Relaxed structures: P63/mmc Ti(0001) on Fm-3m Rb2Se(111)

4 cells of Ti(0001) on 1 of Rb2Se(111), with [2-1-10] along [10-1]; the film is strained by −3.5% and −3.5% in the plane and +2.3% along its normal. The learned potential PET-MAD placed the film on the substrate, for up to three pairs of terminations. DFT then relaxed up to 6 Å on each side of the interface, with the rest of the substrate held and the rest of the film rigid, and the same atoms of each slab alone.

The interface (Rb8Se4Ti20), relaxed in r2SCAN+rVV10:
32
Lattice="5.6517 0 0 -2.8258 4.8945 0 0 0 40.32" pbc="T T F"
Rb -0.002 3.27 6.804
Se -0.003 0.01 7.976
Rb 2.827 1.638 9.183
Rb 0 0 11.479
Se 2.826 1.632 12.632
Rb 0 3.263 13.786
Rb 2.826 1.632 16.093
Se 0 3.263 17.247
Rb 0 0 18.401
Rb 0.013 3.269 20.665
Rb 2.838 1.64 21.371
Se 0.013 0.008 21.956
Ti 0.01 1.681 24.169
Ti -1.365 4.069 24.159
Ti 1.391 4.073 24.168
Ti 2.819 1.654 24.595
Ti 0.003 0.017 26.396
Ti -1.377 2.487 26.605
Ti 1.372 2.49 26.618
Ti 0 4.873 26.605
Ti 0.005 1.648 28.991
Ti 2.831 1.648 28.991
Ti -1.408 4.095 28.991
Ti 1.418 4.095 28.991
Ti 0.003 0.015 31.391
Ti 2.829 0.015 31.391
Ti -1.41 2.462 31.391
Ti 1.416 2.462 31.391
Ti -0.004 1.647 33.614
Ti 2.822 1.647 33.614
Ti -1.417 4.094 33.614
Ti 1.409 4.094 33.614

The strained slab of P63/mmc Ti(0001) alone (Ti20), relaxed in r2SCAN+rVV10:
20
Lattice="5.6517 0 0 -2.8258 4.8945 0 0 0 22.4" pbc="T T F"
Ti 0.025 1.642 6.548
Ti 2.851 1.642 6.548
Ti -1.388 4.089 6.548
Ti 1.438 4.089 6.548
Ti 0.016 0.016 8.766
Ti 2.842 0.016 8.766
Ti -1.397 2.463 8.766
Ti 1.429 2.463 8.766
Ti 0.016 1.648 11.196
Ti 2.842 1.648 11.196
Ti -1.397 4.095 11.196
Ti 1.429 4.095 11.196
Ti 0.014 0.014 13.596
Ti 2.84 0.014 13.596
Ti -1.399 2.462 13.596
Ti 1.427 2.462 13.596
Ti 0.008 1.647 15.819
Ti 2.834 1.647 15.819
Ti -1.405 4.094 15.819
Ti 1.421 4.094 15.819
